Relaxed structures from a DFT study of Te on Si's site at the stacking fault (4,1) on (0001) in SiC (P63mc); 4H polytype

They can include metastable forms, forms that only their symmetry keeps from distorting, and reference structures, such as a clean host or a free molecule. Many lattices were held, and may come from another functional. Learned potentials proposed many of the starting structures, and made any amorphous part.

A periodic cell with the fault and a point defect at one site (108 C, 107 Si and 1 Te atoms), relaxed in r2SCAN:
216
Lattice="9.2277 -5.3276 0 0 10.6552 0 0 0 22.6585" pbc="T T T"
Si 4.616 -2.664 0.005
Si 7.692 -2.663 0.004
Si 0.002 0 0.005
Si 3.078 0 0.005
Si 6.155 0 0.005
Si 1.54 2.664 0.005
Si 4.617 2.665 0.005
Si 7.692 2.664 0.006
Si 0.002 5.327 0.006
Si 3.078 5.328 0.006
Si 6.154 5.329 0.006
Si 1.54 7.991 0.005
C 4.614 -2.662 1.895
C 7.69 -2.662 1.895
C 0 0.001 1.895
C 3.076 0.001 1.896
C 6.152 0.001 1.895
C 1.538 2.665 1.895
C 4.614 2.665 1.895
C 7.69 2.666 1.895
C -0.001 5.329 1.896
C 3.076 5.329 1.895
C 6.152 5.33 1.896
C 1.538 7.993 1.895
Si 6.152 -3.549 2.518
Si 1.538 -0.886 2.517
Si 4.614 -0.887 2.517
Si 7.689 -0.886 2.518
Si 0 1.778 2.516
Si 3.076 1.778 2.517
Si 6.152 1.777 2.516
Si 9.227 1.778 2.516
Si 1.537 4.442 2.517
Si 4.613 4.442 2.516
Si 7.689 4.442 2.517
Si 3.076 7.105 2.516
C 6.149 -3.549 4.403
C 9.226 -3.549 4.401
C 1.536 -0.886 4.401
C 4.613 -0.886 4.402
C 7.687 -0.885 4.403
C 3.074 1.778 4.402
C 6.15 1.777 4.399
C 9.224 1.779 4.399
C 1.535 4.444 4.402
C 4.61 4.443 4.399
C 7.686 4.442 4.402
C 3.075 7.107 4.4
Si 7.687 -4.436 5.03
Si 3.075 -1.773 5.03
Si 6.149 -1.773 5.034
Si 9.224 -1.773 5.03
Si 1.535 0.891 5.029
Si 4.613 0.89 5.03
Si 7.687 0.891 5.032
Si 3.073 3.555 5.029
Si 6.145 3.552 5.026
Si 9.225 3.554 5.029
Si 1.536 6.224 5.026
Si 4.611 6.218 5.032
C 7.684 -4.436 6.921
C 3.074 -1.772 6.92
C 6.148 -1.772 6.927
C 9.222 -1.771 6.921
C 1.534 0.891 6.92
C 4.611 0.889 6.92
C 7.685 0.892 6.924
C 6.136 3.549 6.913
C 3.068 3.558 6.92
C 9.22 3.557 6.92
C 1.534 6.232 6.913
C 4.609 6.219 6.924
Si 6.146 -3.549 7.55
Si 9.223 -3.548 7.54
Si 1.537 -0.886 7.537
Si 4.609 -0.884 7.549
Si 7.686 -0.883 7.55
Si 3.075 1.778 7.537
Si 6.145 1.777 7.547
Si 9.222 1.783 7.546
Si 4.605 4.443 7.546
Si 7.669 4.438 7.526
Si 1.529 4.46 7.527
Si 3.072 7.11 7.547
C 6.145 -3.548 9.436
C 4.605 -0.882 9.438
C 7.684 -0.882 9.436
C 0 1.777 9.437
C 3.076 1.781 9.423
C 6.142 1.776 9.435
C 9.219 1.787 9.435
C 4.601 4.443 9.435
C 7.651 4.432 9.399
C 1.526 4.478 9.4
C 3.072 7.114 9.435
C 1.535 9.766 9.423
Si 1.554 2.71 9.984
Si 9.197 5.292 9.984
Si 4.61 -2.656 10.067
Si 7.681 -2.658 10.06
Si 3.064 0.008 10.05
Si 6.144 0.001 10.067
Si 9.217 0.013 10.06
Si 4.608 2.67 10.063
Si 7.677 2.665 10.06
Si 3.069 5.34 10.06
Si 6.136 5.332 10.06
Si 1.53 7.995 10.063
C 1.61 2.902 11.822
C 9.058 5.148 11.822
C 7.687 -2.661 11.94
C 3.091 -0.008 11.95
C 4.613 -2.652 11.957
C 6.142 -0.004 11.957
C 9.215 0.019 11.954
C 7.66 2.635 11.954
C 4.621 2.667 11.954
C 6.13 5.33 11.954
C 3.086 5.369 11.954
C 1.54 7.986 11.954
Si 6.15 -1.774 12.577
Si 9.213 -1.758 12.585
Si 4.62 0.899 12.593
Si 7.672 0.879 12.584
Si 9.204 3.469 12.57
Si 3.137 3.615 12.57
Si 6.152 3.553 12.585
Si 1.538 6.216 12.585
Si 4.614 6.236 12.583
Si 7.668 6.221 12.585
Si 3.07 8.87 12.594
Te 1.267 1.046 12.688
C 6.165 -1.782 14.473
C 4.633 0.884 14.481
C 7.699 0.882 14.473
C 3.088 3.543 14.47
C 6.162 3.547 14.475
C 0.021 3.557 14.48
C 1.549 6.211 14.475
C 4.625 6.212 14.473
C 7.697 6.197 14.48
C 0.015 8.875 14.469
C 3.09 8.867 14.482
C 1.617 0.844 14.738
Si 9.221 -3.547 15.124
Si 4.626 -0.894 15.112
Si 7.704 -0.89 15.109
Si 6.17 1.772 15.106
Si 1.55 4.44 15.113
Si 4.63 4.44 15.107
Si 7.698 4.431 15.112
Si 0.009 7.091 15.107
Si 3.09 7.091 15.106
Si 6.162 7.095 15.109
Si 3.144 1.784 15.171
Si 1.567 9.707 15.171
C 6.161 -3.554 17.002
C 4.621 -0.89 17.006
C 7.698 -0.893 17.002
C 0.001 1.777 17.021
C 3.104 1.787 17.043
C 6.164 1.772 17.002
C 1.551 4.434 17.006
C 4.626 4.438 17.001
C 7.703 4.434 17.006
C 0.008 7.096 17.001
C 3.087 7.097 17.001
C 1.543 9.74 17.043
Si 7.697 -4.443 17.638
Si 6.161 -1.78 17.632
Si 1.547 0.884 17.637
Si 4.633 0.884 17.647
Si 7.699 0.882 17.631
Si 0.008 3.55 17.639
Si 6.162 3.548 17.632
Si 3.09 3.559 17.65
Si 1.547 6.211 17.632
Si 4.625 6.213 17.631
Si 0.002 8.865 17.65
Si 3.09 8.867 17.647
C 3.086 -1.78 19.534
C 6.159 -1.778 19.525
C 1.545 0.886 19.529
C 4.624 0.884 19.534
C 7.696 0.885 19.524
C 6.156 3.549 19.525
C 0.007 3.553 19.529
C 3.083 3.556 19.536
C 1.544 6.215 19.525
C 4.621 6.214 19.524
C 7.694 6.212 19.529
C 0.002 8.874 19.536
Si 6.158 -3.554 20.149
Si 7.696 -0.889 20.149
Si 0.006 1.774 20.149
Si 1.544 -0.891 20.151
Si 4.623 -0.891 20.154
Si 3.083 1.775 20.151
Si 6.16 1.774 20.151
Si 1.543 4.441 20.153
Si 4.621 4.44 20.152
Si 7.693 4.437 20.153
Si 0.005 7.1 20.152
Si 3.083 7.1 20.151
C 6.154 -3.551 22.034
C 1.541 -0.888 22.035
C 4.617 -0.888 22.036
C 7.692 -0.888 22.034
C 0.003 1.776 22.034
C 3.079 1.776 22.035
C 6.156 1.776 22.035
C 1.54 4.441 22.036
C 4.618 4.441 22.036
C 7.691 4.44 22.036
C 0.003 7.102 22.036
C 3.079 7.103 22.035

A periodic cell with the fault and a point defect at one site (108 C, 107 Si and 1 Te atoms), relaxed in r2SCAN:
216
Lattice="9.2277 -5.3276 0 0 10.6552 0 0 0 22.6585" pbc="T T T"
Si 9.227 -5.327 0.003
Si 4.613 -2.663 0.002
Si 7.689 -2.664 0.003
Si 3.074 0.001 0.002
Si 6.151 0 0.002
Si 9.227 0.001 0.002
Si 1.537 2.664 0.003
Si 4.612 2.664 0.003
Si 7.688 2.664 0.002
Si 3.074 5.328 0.002
Si 6.151 5.328 0.002
Si 1.537 7.993 0.003
C 9.226 -5.327 1.894
C 4.613 -2.663 1.894
C 7.689 -2.663 1.895
C 3.075 0.001 1.894
C 6.151 0 1.893
C 9.227 0.001 1.893
C 1.537 2.665 1.894
C 4.612 2.664 1.895
C 7.688 2.664 1.893
C 3.074 5.329 1.894
C 6.15 5.328 1.893
C 1.537 7.993 1.895
Si 6.15 -3.552 2.518
Si 1.537 -0.886 2.519
Si 4.613 -0.887 2.517
Si 7.689 -0.887 2.518
Si -0.001 1.776 2.519
Si 3.074 1.776 2.519
Si 6.15 1.776 2.518
Si 9.226 1.777 2.518
Si 1.537 4.441 2.518
Si 4.612 4.441 2.518
Si 7.688 4.44 2.517
Si 3.075 7.105 2.518
C 6.151 -3.552 4.403
C 1.537 -0.886 4.405
C 4.614 -0.888 4.402
C 7.69 -0.887 4.403
C 0 1.776 4.405
C 3.074 1.776 4.405
C 6.15 1.776 4.403
C 9.226 1.777 4.403
C 1.537 4.442 4.403
C 4.612 4.441 4.403
C 7.688 4.44 4.402
C 3.076 7.105 4.403
Si 7.689 -4.44 5.034
Si 3.076 -1.774 5.034
Si 6.153 -1.776 5.032
Si 1.537 0.889 5.04
Si 4.613 0.888 5.034
Si 7.689 0.889 5.035
Si 0 3.553 5.034
Si 3.074 3.553 5.034
Si 6.148 3.551 5.032
Si 9.226 3.553 5.034
Si 1.537 6.219 5.032
Si 4.613 6.216 5.035
C 3.078 -1.774 6.925
C 6.156 -1.778 6.922
C 1.537 0.889 6.936
C 4.613 0.886 6.925
C 7.689 0.889 6.929
C 6.145 3.549 6.922
C 0.002 3.554 6.925
C 3.072 3.554 6.926
C 9.224 3.554 6.925
C 1.537 6.223 6.922
C 4.613 6.216 6.929
C 7.689 6.213 6.925
Si 4.621 -0.892 7.544
Si 1.537 4.45 7.544
Si 7.681 4.436 7.544
Si 6.154 -3.552 7.551
Si 9.221 -3.548 7.553
Si 7.691 -0.889 7.551
Si 3.08 1.78 7.553
Si 6.148 1.775 7.551
Si 4.61 4.439 7.551
Si -0.001 7.108 7.551
Si 3.074 7.108 7.551
Si 1.537 9.762 7.553
C 9.214 -3.544 9.445
C 4.628 -0.897 9.424
C 7.693 -0.888 9.439
C 3.087 1.784 9.444
C 6.148 1.773 9.439
C 9.224 1.78 9.439
C 4.608 4.44 9.439
C 7.673 4.432 9.423
C 1.537 4.458 9.424
C 3.077 7.108 9.439
C 6.153 7.1 9.439
C 1.537 9.753 9.444
Si 3.086 -0.006 10.041
Si 1.536 2.678 10.041
Si 9.215 5.322 10.04
Si 7.684 -2.66 10.064
Si 6.159 -0.002 10.061
Si 9.224 0.009 10.061
Si 4.618 2.667 10.064
Si 7.682 2.659 10.061
Si 3.077 5.337 10.061
Si 6.142 5.325 10.061
Si 1.537 7.986 10.064
Si 4.619 7.986 10.061
C 3.312 -0.139 11.946
C 1.535 2.94 11.946
C 8.99 5.192 11.945
C 7.697 -2.668 11.964
C 6.188 -0.01 11.951
C 9.216 0.038 11.951
C 7.661 2.638 11.951
C 4.603 2.659 11.964
C 6.114 5.317 11.951
C 3.084 5.366 11.951
C 1.537 8.001 11.964
C 4.641 7.964 11.951
Te 1.537 0.889 12.247
Si 6.152 -1.777 12.584
Si 9.188 -1.701 12.608
Si 4.695 0.883 12.608
Si 7.688 0.889 12.577
Si 9.182 3.482 12.608
Si 3.112 3.626 12.608
Si 6.148 3.55 12.584
Si 1.536 6.218 12.584
Si 4.613 6.216 12.577
Si 7.606 6.212 12.608
Si 3.12 8.809 12.608
C 6.15 -1.775 14.474
C 9.219 -1.767 14.482
C 1.537 0.888 14.496
C 4.623 0.89 14.482
C 7.688 0.888 14.474
C 9.223 3.542 14.481
C 3.082 3.56 14.482
C 6.151 3.552 14.474
C 1.537 6.215 14.474
C 4.613 6.216 14.474
C 7.678 6.217 14.481
C 3.078 8.869 14.482
Si 6.144 -3.547 15.113
Si 9.213 -3.544 15.101
Si 4.614 -0.889 15.104
Si 7.681 -0.884 15.113
Si 3.088 1.784 15.102
Si 6.157 1.78 15.113
Si 1.537 4.442 15.104
Si 4.62 4.443 15.113
Si 7.687 4.439 15.104
Si -0.001 7.096 15.113
Si 3.074 7.096 15.113
Si 1.537 9.752 15.101
C 6.148 -3.55 17.002
C 9.225 -3.551 16.994
C 4.613 -0.888 16.997
C 7.686 -0.886 17.002
C 3.076 1.777 16.994
C 6.153 1.777 17.002
C 9.227 1.773 17.002
C 1.537 4.44 16.997
C 4.615 4.441 17.002
C 7.689 4.44 16.997
C 3.075 7.101 17.002
C 1.537 9.766 16.994
Si 3.075 -1.777 17.627
Si 6.149 -1.775 17.631
Si 9.226 -1.775 17.627
Si 1.537 0.888 17.623
Si 4.614 0.888 17.627
Si 7.689 0.888 17.633
Si 3.075 3.553 17.627
Si 6.152 3.553 17.631
Si 9.226 3.551 17.627
Si 1.537 6.214 17.631
Si 4.613 6.216 17.633
Si 7.688 6.216 17.627
C 7.689 -4.439 19.519
C 3.074 -1.776 19.519
C 6.15 -1.776 19.521
C 9.226 -1.776 19.519
C 1.537 0.888 19.516
C 4.612 0.888 19.519
C 7.689 0.888 19.523
C 3.075 3.552 19.519
C 6.151 3.552 19.521
C 9.227 3.552 19.519
C 1.537 6.215 19.521
C 4.613 6.216 19.523
Si 6.151 -3.551 20.146
Si 1.537 -0.887 20.143
Si 4.612 -0.888 20.145
Si 7.689 -0.888 20.146
Si -0.001 1.776 20.143
Si 3.074 1.776 20.143
Si 6.15 1.776 20.145
Si 9.227 1.776 20.145
Si 1.537 4.439 20.145
Si 4.613 4.44 20.145
Si 7.689 4.44 20.145
Si 3.074 7.104 20.145
C 6.151 -3.551 22.03
C 9.227 -3.551 22.029
C 1.537 -0.887 22.029
C 4.612 -0.887 22.03
C 7.689 -0.888 22.03
C 3.074 1.776 22.029
C 6.15 1.776 22.03
C 9.227 1.777 22.03
C 1.537 4.44 22.03
C 4.612 4.44 22.03
C 7.689 4.44 22.03
C 3.074 7.104 22.03

A periodic cell with the fault and a point defect at one site (108 C, 107 Si and 1 Te atoms), relaxed in r2SCAN:
216
Lattice="9.2277 -5.3276 0 0 10.6552 0 0 0 22.6585" pbc="T T T"
Si 4.614 -2.664 -0.001
Si 7.69 -2.664 0.001
Si 0 0 0.002
Si 3.075 0 0.001
Si 6.152 0 -0.002
Si 1.537 2.664 0.001
Si 4.614 2.664 -0.001
Si 7.689 2.664 0.001
Si 0 5.327 -0.001
Si 3.076 5.328 -0.002
Si 6.152 5.327 0.001
Si 1.538 7.992 0.001
C 4.613 -2.664 1.89
C 7.69 -2.664 1.893
C 0 0 1.896
C 3.075 0 1.893
C 6.152 0 1.888
C 1.537 2.664 1.893
C 4.614 2.664 1.89
C 7.689 2.664 1.893
C 0 5.328 1.89
C 3.076 5.328 1.888
C 6.152 5.327 1.893
C 1.538 7.992 1.893
Si 6.151 -3.551 2.514
Si 1.538 -0.888 2.52
Si 4.615 -0.888 2.513
Si 7.689 -0.887 2.513
Si 0 1.776 2.52
Si 3.076 1.776 2.514
Si 6.151 1.775 2.513
Si 1.539 4.441 2.513
Si 4.612 4.44 2.513
Si 7.689 4.44 2.52
Si 0 7.103 2.514
Si 3.076 7.102 2.513
C 6.151 -3.551 4.399
C 1.539 -0.889 4.41
C 4.617 -0.888 4.398
C 7.688 -0.885 4.398
C 0 1.778 4.41
C 3.076 1.776 4.399
C 6.15 1.773 4.398
C 1.539 4.442 4.398
C 4.61 4.44 4.398
C 7.688 4.439 4.41
C 0 7.103 4.399
C 3.077 7.101 4.398
Si 7.685 -4.437 5.037
Si 3.084 -1.781 5.028
Si 6.153 -1.776 5.032
Si 1.542 0.891 5.037
Si 4.612 0.886 5.032
Si 7.689 0.89 5.032
Si 6.143 3.547 5.028
Si 0 3.561 5.028
Si 3.074 3.551 5.032
Si 1.538 6.218 5.032
Si 4.615 6.214 5.032
Si 0 8.874 5.037
C 7.678 -4.433 6.935
C 3.092 -1.786 6.913
C 6.157 -1.777 6.926
C 1.549 0.894 6.935
C 4.61 0.884 6.926
C 7.687 0.893 6.926
C 6.135 3.542 6.912
C -0.001 3.571 6.913
C 3.07 3.551 6.926
C 1.539 6.22 6.926
C 4.617 6.211 6.926
C 0 8.866 6.935
Si 1.552 -0.897 7.531
Si 4.622 -0.891 7.549
Si 7.688 -0.879 7.549
Si -0.001 1.792 7.531
Si 6.144 1.77 7.548
Si 1.539 4.449 7.549
Si 4.605 4.436 7.548
Si 7.675 4.431 7.53
Si 3.082 7.097 7.549
Si 6.148 -3.55 7.555
Si 3.079 1.778 7.555
Si 0 7.099 7.555
C 9.225 -3.274 9.433
C 4.652 -0.899 9.437
C 7.679 -0.849 9.436
C 6.123 1.748 9.437
C 7.451 4.302 9.433
C 4.575 4.428 9.437
C 1.548 4.479 9.437
C 3.104 7.074 9.436
C 1.777 9.626 9.433
C 6.16 -3.557 9.451
C 3.065 1.77 9.452
C 0 7.113 9.451
Te 0 0 9.744
Si 7.651 -2.588 10.096
Si 3.159 -0.007 10.096
Si 6.151 0 10.066
Si 9.226 0.002 10.072
Si 7.643 2.594 10.095
Si 1.574 2.739 10.096
Si 4.61 2.662 10.072
Si 3.076 5.327 10.066
Si 6.068 5.322 10.095
Si 1.584 7.92 10.096
Si 4.615 7.989 10.072
C 4.613 -2.664 11.961
C 7.682 -2.655 11.969
C 0 0 11.983
C 3.087 0.001 11.969
C 6.151 0 11.961
C 1.544 2.672 11.969
C 4.614 2.664 11.961
C 7.685 2.653 11.968
C -0.001 5.326 11.961
C 3.075 5.327 11.961
C 6.141 5.329 11.968
C 1.542 7.98 11.969
Si 7.674 -4.431 12.584
Si 3.077 -1.777 12.585
Si 6.144 -1.773 12.596
Si 1.553 0.897 12.584
Si 4.619 0.892 12.595
Si 7.69 0.88 12.595
Si 0 3.554 12.585
Si 3.082 3.554 12.595
Si 6.15 3.55 12.585
Si 1.536 6.207 12.596
Si 4.608 6.22 12.595
Si 0 8.861 12.584
C 7.689 -4.439 14.471
C 3.076 -1.776 14.474
C 6.149 -1.775 14.479
C 1.539 0.888 14.471
C 4.616 0.889 14.479
C 7.689 0.885 14.479
C 0 3.551 14.474
C 3.078 3.553 14.479
C 6.152 3.551 14.474
C 1.538 6.212 14.479
C 4.611 6.216 14.479
C 0 8.878 14.471
Si 6.15 -3.551 15.105
Si 1.537 -0.888 15.102
Si 4.612 -0.887 15.108
Si 7.689 -0.89 15.108
Si 0 1.775 15.102
Si 3.077 1.776 15.105
Si 6.153 1.776 15.108
Si 1.538 4.438 15.108
Si 4.615 4.44 15.108
Si 7.69 4.44 15.102
Si 0 7.102 15.105
Si 3.074 7.104 15.108
C 6.152 -3.552 16.997
C 1.538 -0.888 16.994
C 4.613 -0.888 16.999
C 7.69 -0.889 16.999
C 0 1.775 16.994
C 3.076 1.776 16.997
C 6.152 1.776 16.999
C 1.538 4.439 16.999
C 4.614 4.44 16.999
C 7.69 4.44 16.994
C 0 7.103 16.997
C 3.075 7.104 16.999
Si 7.69 -4.44 17.625
Si 3.075 -1.776 17.627
Si 6.151 -1.776 17.627
Si 1.537 0.888 17.625
Si 4.614 0.888 17.627
Si 7.69 0.888 17.627
Si 0 3.55 17.627
Si 3.076 3.551 17.627
Si 6.153 3.552 17.627
Si 1.537 6.215 17.627
Si 4.614 6.216 17.627
Si 0 8.88 17.625
C 7.69 -4.44 19.518
C 3.075 -1.776 19.518
C 6.151 -1.776 19.518
C 1.538 0.888 19.518
C 4.614 0.888 19.518
C 7.69 0.888 19.518
C 0 3.551 19.518
C 3.076 3.551 19.519
C 6.152 3.552 19.518
C 1.537 6.215 19.518
C 4.614 6.216 19.518
C 0 8.879 19.518
Si 6.152 -3.552 20.142
Si 1.537 -0.888 20.143
Si 4.613 -0.888 20.142
Si 7.69 -0.889 20.142
Si 0 1.775 20.143
Si 3.076 1.776 20.142
Si 6.152 1.776 20.142
Si 1.538 4.439 20.142
Si 4.614 4.44 20.142
Si 7.69 4.44 20.143
Si 0 7.104 20.142
Si 3.075 7.103 20.142
C 6.152 -3.552 22.028
C 1.537 -0.888 22.029
C 4.613 -0.888 22.027
C 7.69 -0.888 22.027
C 0 1.775 22.029
C 3.075 1.776 22.028
C 6.152 1.776 22.027
C 1.538 4.439 22.027
C 4.614 4.44 22.027
C 7.69 4.44 22.029
C 0 7.104 22.028
C 3.075 7.104 22.027

A periodic cell with the fault and a point defect at one site (108 C, 107 Si and 1 Te atoms), relaxed in r2SCAN:
216
Lattice="9.2277 -5.3276 0 0 10.6552 0 0 0 22.6585" pbc="T T T"
Si 4.614 -2.663 -0.002
Si 7.69 -2.663 -0.001
Si 0 0 -0.001
Si 3.076 0.001 -0.001
Si 1.538 2.664 -0.001
Si 4.614 2.664 0
Si 7.69 2.664 -0.002
Si 0.001 5.328 -0.002
Si 6.152 5.328 -0.002
Si 1.538 7.992 -0.001
C 4.616 -2.661 1.888
C 7.691 -2.662 1.89
C 0.002 0.002 1.891
C 3.078 0.002 1.89
C 6.155 0.004 1.886
C 1.54 2.665 1.89
C 4.616 2.666 1.892
C 7.692 2.665 1.89
C 0.002 5.329 1.889
C 3.08 5.329 1.886
C 6.153 5.33 1.89
C 1.54 7.993 1.89
Si 6.153 -3.549 2.511
Si 1.541 -0.886 2.511
Si 4.619 -0.884 2.507
Si 7.691 -0.884 2.508
Si 0.002 1.778 2.511
Si 3.079 1.778 2.513
Si 6.154 1.778 2.513
Si 1.543 4.443 2.507
Si 4.616 4.442 2.513
Si 7.691 4.441 2.509
Si 0.002 7.104 2.511
Si 3.079 7.103 2.508
C 6.155 -3.548 4.397
C 1.546 -0.887 4.398
C 4.626 -0.882 4.389
C 7.692 -0.88 4.392
C 0.004 1.783 4.398
C 3.081 1.779 4.4
C 6.156 1.78 4.4
C 1.549 4.448 4.389
C 4.619 4.442 4.4
C 7.693 4.442 4.394
C 0.004 7.105 4.397
C 3.084 7.102 4.391
Si 7.69 -4.437 5.02
Si 3.097 -1.778 5.009
Si 6.16 -1.771 5.027
Si 1.543 0.892 5.024
Si 4.62 0.89 5.03
Si 7.693 0.894 5.03
Si 0.008 3.572 5.009
Si 3.081 3.557 5.03
Si 6.156 3.555 5.031
Si 1.545 6.221 5.027
Si 4.62 6.217 5.03
Si 0.002 8.88 5.02
C 7.69 -4.436 6.912
C 3.114 -1.784 6.888
C 6.165 -1.771 6.922
C 1.538 0.888 6.925
C 4.621 0.891 6.923
C 7.693 0.898 6.923
C 0.012 3.59 6.889
C 3.082 3.557 6.923
C 6.161 3.557 6.926
C 1.548 6.225 6.921
C 4.624 6.215 6.923
C 0.003 8.878 6.912
Si 6.157 -3.545 7.549
Si 9.213 -3.507 7.471
Si 4.63 -0.884 7.548
Si 7.697 -0.875 7.547
Si 3.084 1.781 7.546
Si 7.701 4.447 7.538
Si 1.549 4.453 7.548
Si 0.008 7.106 7.549
Si 3.09 7.103 7.546
Si 1.569 9.732 7.471
Si 6.157 1.783 7.553
Si 4.622 4.441 7.553
C 9.161 -3.316 9.312
C 1.708 9.592 9.312
C 6.147 -3.548 9.438
C 4.638 -0.886 9.439
C 7.681 -0.847 9.439
C 3.08 1.778 9.426
C 6.153 1.787 9.442
C 4.623 4.435 9.442
C 7.672 4.43 9.435
C 1.551 4.459 9.439
C 0 7.098 9.438
C 3.107 7.075 9.438
Si 4.615 -2.664 10.072
Si 7.632 -2.601 10.058
Si 3.102 0.005 10.073
Si 6.153 0.02 10.071
Si 1.555 2.684 10.073
Si 4.617 2.666 10.066
Si 7.696 2.652 10.08
Si 0.001 5.329 10.072
Si 3.093 5.319 10.071
Si 6.144 5.339 10.08
Si 1.563 7.909 10.058
Te 0.262 0.151 10.179
C 7.68 -2.673 11.956
C 3.071 -0.02 11.965
C 6.143 -0.004 11.96
C 9.218 -0.005 11.959
C 7.676 2.649 11.966
C 1.519 2.668 11.965
C 4.602 2.656 11.959
C 3.068 5.322 11.96
C 6.133 5.323 11.966
C 1.525 7.987 11.956
C 4.606 7.985 11.959
C 9.146 5.28 12.227
Si 6.136 -1.777 12.59
Si 9.219 -1.775 12.593
Si 1.545 0.892 12.601
Si 4.606 0.878 12.592
Si 7.679 0.874 12.587
Si 3.063 3.549 12.591
Si 6.141 3.546 12.591
Si 1.529 6.202 12.59
Si 4.597 6.213 12.587
Si 3.072 8.871 12.593
Si 9.198 3.488 12.654
Si 7.62 6.222 12.654
C 6.141 -1.778 14.478
C 9.218 -1.781 14.479
C 1.539 0.888 14.495
C 4.607 0.886 14.478
C 7.683 0.88 14.478
C 3.071 3.545 14.478
C 6.146 3.548 14.478
C 9.225 3.524 14.52
C 1.531 6.207 14.477
C 4.604 6.213 14.478
C 7.665 6.227 14.52
C 3.067 8.873 14.479
Si 9.221 -3.552 15.118
Si 4.605 -0.89 15.106
Si 7.68 -0.895 15.11
Si 3.073 1.773 15.117
Si 6.146 1.771 15.108
Si 9.223 1.755 15.129
Si 1.532 4.432 15.105
Si 4.607 4.436 15.108
Si 7.682 4.435 15.116
Si 3.065 7.098 15.11
Si 6.132 7.109 15.129
Si 1.535 9.761 15.118
C 9.224 -3.555 17.007
C 4.608 -0.89 17
C 7.683 -0.893 17.002
C 3.074 1.774 17.006
C 6.148 1.772 17.001
C 9.222 1.764 17.014
C 1.534 4.435 17
C 4.609 4.438 17
C 7.684 4.436 17.006
C 3.069 7.099 17.002
C 6.139 7.104 17.014
C 1.534 9.764 17.007
Si 6.145 -1.777 17.633
Si 9.223 -1.779 17.631
Si 1.535 0.885 17.633
Si 4.61 0.885 17.63
Si 7.683 0.882 17.634
Si 3.072 3.549 17.63
Si 6.147 3.548 17.63
Si 9.223 3.547 17.631
Si 1.534 6.209 17.633
Si 4.605 6.212 17.634
Si 7.684 6.214 17.631
Si 3.072 8.876 17.631
C 6.149 -1.776 19.524
C 9.225 -1.777 19.522
C 1.536 0.887 19.524
C 4.612 0.886 19.521
C 7.686 0.886 19.524
C 6.149 3.55 19.521
C 9.225 3.55 19.522
C 3.074 3.55 19.521
C 1.536 6.213 19.523
C 4.61 6.213 19.524
C 7.687 6.214 19.522
C 3.074 8.877 19.522
Si 9.226 -3.553 20.144
Si 4.611 -0.889 20.144
Si 7.688 -0.889 20.145
Si 3.074 1.775 20.144
Si 6.149 1.775 20.144
Si 9.225 1.774 20.144
Si 1.536 4.438 20.144
Si 4.612 4.438 20.144
Si 7.687 4.438 20.143
Si 3.074 7.102 20.145
Si 6.149 7.102 20.144
Si 1.536 9.766 20.144
C 6.151 -3.551 22.028
C 1.537 -0.888 22.029
C 4.613 -0.887 22.029
C 7.69 -0.888 22.029
C 0 1.776 22.029
C 3.076 1.776 22.029
C 6.151 1.777 22.028
C 1.538 4.439 22.029
C 4.614 4.439 22.028
C 7.689 4.44 22.029
C 0 7.103 22.028
C 3.075 7.104 22.029
Si 6.152 0.002 22.655
Si 3.077 5.328 22.655
